Relaxed point defects in Lu2Ge2O7 (C2/m)

Each is one defect in a periodic cell, named by the atoms that it adds and removes. Nearby atoms may have rearranged, and its site needn't be the most stable one. Unless it was free, the lattice is the bulk crystal's, which may come from another functional.

Na in place of one Lu atom (Ge12Lu11NaO42, charge -2), relaxed in r2SCAN:
66
Lattice="2.1451 0 -9.6706 1.0725 -8.9902 -4.8353 -10.2933 -4.4951 -0.0253" pbc="T T T"
O -5.626 -12.026 -13.406
O -2.199 -10.518 -13.436
O 0.22 -9.046 -13.24
Ge -2.505 -9.031 -12.548
O -4.197 -9.005 -12.082
Ge 0.978 -9.052 -11.655
Ge -5.922 -9.003 -11.689
O -1.641 -9.003 -11.016
O 1.78 -4.503 -10.97
O -6.159 -10.461 -10.706
O -6.138 -7.557 -10.686
O 0.743 -7.582 -10.7
O -2.659 -5.945 -10.742
Lu -4.742 -11.78 -9.716
Lu -1.258 -7.276 -9.694
Lu 2.143 -6.246 -9.674
Lu 2.14 -2.754 -9.681
Lu -1.306 -1.793 -9.745
Lu -4.718 -6.276 -9.646
O -6.724 -12.077 -8.677
O -3.399 -10.404 -8.698
O -3.191 -7.498 -8.676
O -6.734 -5.93 -8.696
O 0.116 -5.945 -8.671
O 0.11 -3.069 -8.7
O -7.8 -8.998 -8.424
O -0.966 -9.028 -8.373
O -4.216 -4.56 -8.37
Ge -3.644 -8.937 -7.745
Ge -7.017 -4.498 -7.695
Ge -0.068 -4.496 -7.664
O -5.34 -8.516 -7.542
O -8.649 -4.726 -7.067
O -1.709 -4.435 -7.003
Ge -6.972 -8.923 -6.862
Ge -0.079 -8.976 -6.844
Ge -3.453 -4.517 -6.796
O -2.876 -9.058 -6.173
O -6.108 -4.539 -6.176
O 0.93 -4.423 -6.244
O -6.905 -10.405 -5.977
O -0.417 -7.522 -5.964
O -7.192 -7.479 -5.873
O -3.751 -5.978 -5.861
O -3.809 -3.053 -5.866
O -0.427 -1.507 -5.869
Lu -9.209 -7.276 -4.862
Lu -2.297 -7.292 -4.889
Lu -5.75 -6.259 -4.852
Lu -5.87 -11.763 -4.782
Na 1.074 -6.221 -4.848
Lu -2.382 -1.761 -4.833
O -4.348 -7.595 -3.848
O -7.714 -5.999 -3.8
O -0.943 -3.028 -3.838
O -1.238 -5.956 -3.679
O -8.955 -8.922 -3.499
O -5.357 -4.501 -3.533
Ge -8.063 -4.543 -2.874
Ge -1.23 -4.45 -2.839
O 0.489 -0.167 -2.637
O -2.865 -4.022 -2.208
Ge -4.562 -4.441 -1.965
O -7.301 -4.537 -1.292
O -4.991 -3.023 -1.018
O -1.421 -1.433 -1.026

Na in place of one Lu atom (Ge12Lu11NaO42), loosely relaxed in r2SCAN:
66
Lattice="2.1451 0 -9.6706 1.0725 -8.9902 -4.8353 -10.2933 -4.4951 -0.0253" pbc="T T T"
O -5.464 -11.998 -13.481
O -2.126 -10.505 -13.44
O 0.167 -9.035 -13.202
Ge -2.441 -9.016 -12.559
O -4.156 -9.15 -12.213
O -7.593 -13.154 -12.115
Ge -5.836 -9.008 -11.712
Ge 1.013 -8.979 -11.662
O -1.653 -9.002 -10.989
O 1.818 -4.466 -11.03
O -6.039 -7.52 -10.756
O -6.119 -10.435 -10.702
O -2.66 -5.946 -10.713
O 0.666 -7.57 -10.645
Lu -8.085 -7.166 -9.866
Lu 2.152 -6.227 -9.775
Lu -4.736 -11.779 -9.71
Lu -4.7 -6.192 -9.709
Lu -1.251 -1.802 -9.709
Lu -1.319 -7.322 -9.647
O -3.328 -10.495 -8.681
O 0.133 -5.954 -8.701
O -6.707 -5.914 -8.671
O -6.786 -12.035 -8.648
O -7.642 -8.878 -8.592
O -3.5 -7.649 -8.615
O 0.232 -3.049 -8.627
O -0.948 -9.034 -8.37
O -4.082 -4.483 -8.416
Ge -3.692 -9.124 -7.654
Ge -0.089 -4.524 -7.739
Ge -6.983 -4.426 -7.736
Ge -6.977 -8.83 -6.997
O -5.36 -9.519 -6.948
O -1.62 -4.354 -6.899
Ge -0.086 -8.964 -6.829
Ge -3.403 -4.484 -6.793
O -8.166 -10.046 -6.26
O -2.808 -9.072 -6.157
O 0.925 -4.649 -6.177
O -6.125 -4.52 -6.194
O -0.417 -7.486 -5.988
O -7.182 -7.436 -5.972
O -3.742 -5.981 -5.935
O -3.793 -3.046 -5.866
O -0.263 -1.468 -5.883
Lu -2.311 -7.3 -4.9
Lu -5.719 -6.214 -4.852
Lu -2.333 -1.763 -4.862
Lu -5.736 -11.738 -4.759
Lu -9.159 -7.253 -4.769
Na 0.844 -6.418 -4.449
O -4.351 -7.569 -3.858
O -0.907 -3.058 -3.887
O -7.698 -5.951 -3.833
O -1.276 -5.965 -3.66
O -8.865 -8.939 -3.529
O -5.326 -4.503 -3.534
Ge -8.1 -4.519 -2.872
Ge -1.264 -4.443 -2.852
O 0.511 -0.381 -2.467
O -2.849 -4.002 -2.169
Ge -4.542 -4.447 -1.961
O -7.267 -4.429 -1.325
O -4.93 -3.033 -0.996
O -1.458 -1.407 -1.003

Na in place of one Lu atom (Ge12Lu11NaO42, charge +2, atomic moments summing to 1.7 μB), loosely relaxed in r2SCAN:
66
Lattice="2.1451 0 -9.6706 1.0725 -8.9902 -4.8353 -10.2933 -4.4951 -0.0253" pbc="T T T"
O -2.036 -10.508 -13.365
O -5.464 -11.981 -13.345
O 0.247 -8.991 -13.253
O -4.262 -9.147 -12.689
Ge -2.468 -8.991 -12.583
O -7.593 -13.013 -11.883
Ge -5.722 -8.969 -11.695
Ge 0.959 -8.899 -11.672
O 2.01 -4.461 -11.267
O -1.869 -8.935 -10.937
O -6 -10.434 -10.771
O -5.94 -7.472 -10.806
O 0.568 -7.477 -10.709
O -2.678 -5.91 -10.61
Lu -8.062 -7.162 -9.972
Lu -8.088 -10.755 -9.899
Lu -4.714 -11.799 -9.656
Lu -1.186 -1.786 -9.674
Lu -1.302 -7.267 -9.595
Lu -4.687 -6.123 -9.628
O -6.81 -5.82 -8.758
O -6.801 -12.04 -8.688
O -7.497 -8.915 -8.718
O 0.24 -5.899 -8.749
O 0.356 -3.026 -8.662
O -3.435 -10.481 -8.576
O -3.768 -7.68 -8.472
O -0.941 -8.998 -8.387
O -4.125 -4.34 -8.417
Ge 0.031 -4.49 -7.735
Ge -7.104 -4.582 -7.574
Ge -3.944 -9.162 -7.532
Ge -7.218 -8.741 -7.014
Ge -0.054 -8.954 -6.867
O -1.543 -4.378 -6.941
Ge -3.347 -4.417 -6.827
O -5.653 -9.62 -6.692
O 1.289 -4.554 -6.376
O -6.09 -4.509 -6.185
O -2.973 -9.106 -6.094
O -0.467 -7.463 -6.09
O -7.185 -7.252 -6.094
O -3.73 -5.902 -5.954
O -0.337 -1.38 -5.891
O -3.779 -3.027 -5.836
O -7.905 -12.025 -5.003
Lu -2.347 -7.294 -4.987
Lu -5.605 -11.564 -4.907
Lu -9.2 -7.14 -4.886
Lu -5.679 -6.222 -4.837
Na 0.657 -6.124 -4.801
Lu -2.401 -1.695 -4.838
O -0.928 -3.069 -3.984
O -7.708 -5.946 -3.877
O -4.303 -7.525 -3.824
O -1.266 -5.971 -3.746
O -8.935 -8.894 -3.478
O -5.32 -4.528 -3.489
Ge -1.31 -4.452 -2.958
Ge -8.078 -4.522 -2.889
O 0.542 -0.422 -2.46
O -2.798 -4.056 -2.089
Ge -4.521 -4.467 -1.925
O -7.212 -4.384 -1.351
O -1.461 -1.406 -1.068
O -4.855 -3.001 -1.01

Na in place of one Lu atom (Ge12Lu11NaO42, charge -1, atomic moments summing to 0.9 μB), loosely relaxed in r2SCAN:
66
Lattice="2.1451 0 -9.6706 1.0725 -8.9902 -4.8353 -10.2933 -4.4951 -0.0253" pbc="T T T"
O -2.188 -10.511 -13.451
O -5.634 -12.034 -13.392
O 0.229 -9.047 -13.245
Ge -2.507 -9.036 -12.553
O -4.212 -9.073 -12.123
Ge 0.986 -9.058 -11.661
Ge -5.918 -9.008 -11.673
O -1.652 -9.011 -11.017
O 1.819 -4.497 -10.981
O -2.659 -5.942 -10.752
O -6.173 -10.456 -10.69
O -6.14 -7.553 -10.692
O 0.758 -7.582 -10.71
Lu -1.315 -1.786 -9.767
Lu -4.732 -11.775 -9.72
Lu -1.259 -7.281 -9.717
Lu 2.141 -6.259 -9.664
Lu 2.137 -2.734 -9.676
Lu -4.712 -6.268 -9.649
O -6.711 -12.061 -8.674
O -3.378 -10.418 -8.698
O -3.184 -7.49 -8.691
O 0.113 -5.95 -8.675
O -6.724 -5.944 -8.684
O 0.1 -3.069 -8.712
O -7.853 -8.983 -8.361
O -0.989 -9.023 -8.368
O -4.198 -4.559 -8.373
Ge -3.603 -8.938 -7.767
Ge -7.019 -4.511 -7.684
Ge -0.111 -4.497 -7.696
O -5.324 -8.548 -7.62
O -8.645 -4.791 -7.056
O -1.705 -4.449 -6.955
Ge -0.078 -8.961 -6.854
Ge -6.892 -8.943 -6.86
Ge -3.463 -4.524 -6.787
O -2.885 -9.041 -6.174
O -6.102 -4.544 -6.172
O 0.893 -4.411 -6.248
O -6.929 -10.43 -5.991
O -0.42 -7.506 -5.967
O -3.764 -5.992 -5.866
O -3.804 -3.054 -5.869
O -0.427 -1.508 -5.865
O -7.188 -7.53 -5.845
Lu -2.306 -7.291 -4.88
Lu -5.868 -11.764 -4.764
Lu -9.205 -7.228 -4.85
Lu -5.749 -6.252 -4.835
Na 1.072 -6.241 -4.837
Lu -2.381 -1.761 -4.837
O -4.353 -7.587 -3.832
O -7.721 -5.983 -3.797
O -0.923 -3.032 -3.83
O -1.246 -5.938 -3.674
O -8.949 -8.918 -3.506
O -5.336 -4.496 -3.541
Ge -8.069 -4.521 -2.868
Ge -1.258 -4.44 -2.819
O 0.477 -0.118 -2.682
O -2.862 -3.991 -2.157
Ge -4.571 -4.432 -1.961
O -7.307 -4.532 -1.29
O -5.009 -3.015 -1.021
O -1.404 -1.417 -1.028

Na in place of one Lu atom (Ge12Lu11NaO42, charge +1, atomic moments summing to 0.9 μB), loosely relaxed in r2SCAN:
66
Lattice="2.1451 0 -9.6706 1.0725 -8.9902 -4.8353 -10.2933 -4.4951 -0.0253" pbc="T T T"
O -5.467 -11.973 -13.474
O -2.098 -10.526 -13.401
O 0.195 -9.034 -13.212
O -4.258 -9.122 -12.583
Ge -2.466 -9.009 -12.599
O -7.569 -13.047 -12.035
Ge 1.032 -8.933 -11.68
Ge -5.736 -9.006 -11.631
O 1.971 -4.465 -11.193
O -1.815 -8.972 -10.974
O -6.03 -10.434 -10.665
O -5.967 -7.517 -10.733
O 0.622 -7.538 -10.671
O -2.685 -5.947 -10.659
Lu -8.058 -7.149 -9.871
Lu -8.112 -10.759 -9.824
Lu -4.71 -11.834 -9.653
Lu -1.239 -1.825 -9.689
Lu -1.328 -7.309 -9.628
Lu -4.686 -6.155 -9.642
O -6.81 -12.068 -8.656
O -3.325 -10.511 -8.656
O -6.748 -5.884 -8.669
O 0.178 -5.948 -8.713
O -7.625 -8.906 -8.623
O -3.52 -7.661 -8.583
O 0.291 -3.055 -8.628
O -0.93 -9.039 -8.391
O -4.096 -4.439 -8.404
Ge -0.068 -4.526 -7.745
Ge -6.98 -4.393 -7.718
Ge -3.712 -9.142 -7.632
Ge -6.989 -8.827 -7.009
O -5.376 -9.523 -6.911
O -1.613 -4.315 -6.939
Ge -0.087 -8.997 -6.84
Ge -3.393 -4.474 -6.795
O -8.169 -10.005 -6.211
O 0.919 -4.633 -6.151
O -6.124 -4.529 -6.182
O -2.805 -9.106 -6.148
O -0.412 -7.511 -6.012
O -7.231 -7.425 -5.991
O -3.739 -5.976 -5.953
O -0.264 -1.418 -5.884
O -3.796 -3.052 -5.848
Lu -2.318 -7.314 -4.939
Lu -5.724 -6.235 -4.865
Lu -2.361 -1.731 -4.895
Lu -5.742 -11.694 -4.768
Lu -9.199 -7.186 -4.805
Na 0.822 -6.473 -4.458
O -4.33 -7.566 -3.877
O -0.944 -3.068 -3.918
O -7.706 -5.971 -3.829
O -1.286 -5.964 -3.706
O -5.28 -4.551 -3.515
O -8.973 -8.939 -3.391
Ge -8.106 -4.543 -2.853
Ge -1.333 -4.454 -2.898
O 0.516 -0.452 -2.438
O -2.812 -4.107 -2
Ge -4.553 -4.466 -1.919
O -7.255 -4.422 -1.32
O -4.931 -3.016 -1.012
O -1.464 -1.451 -1.028
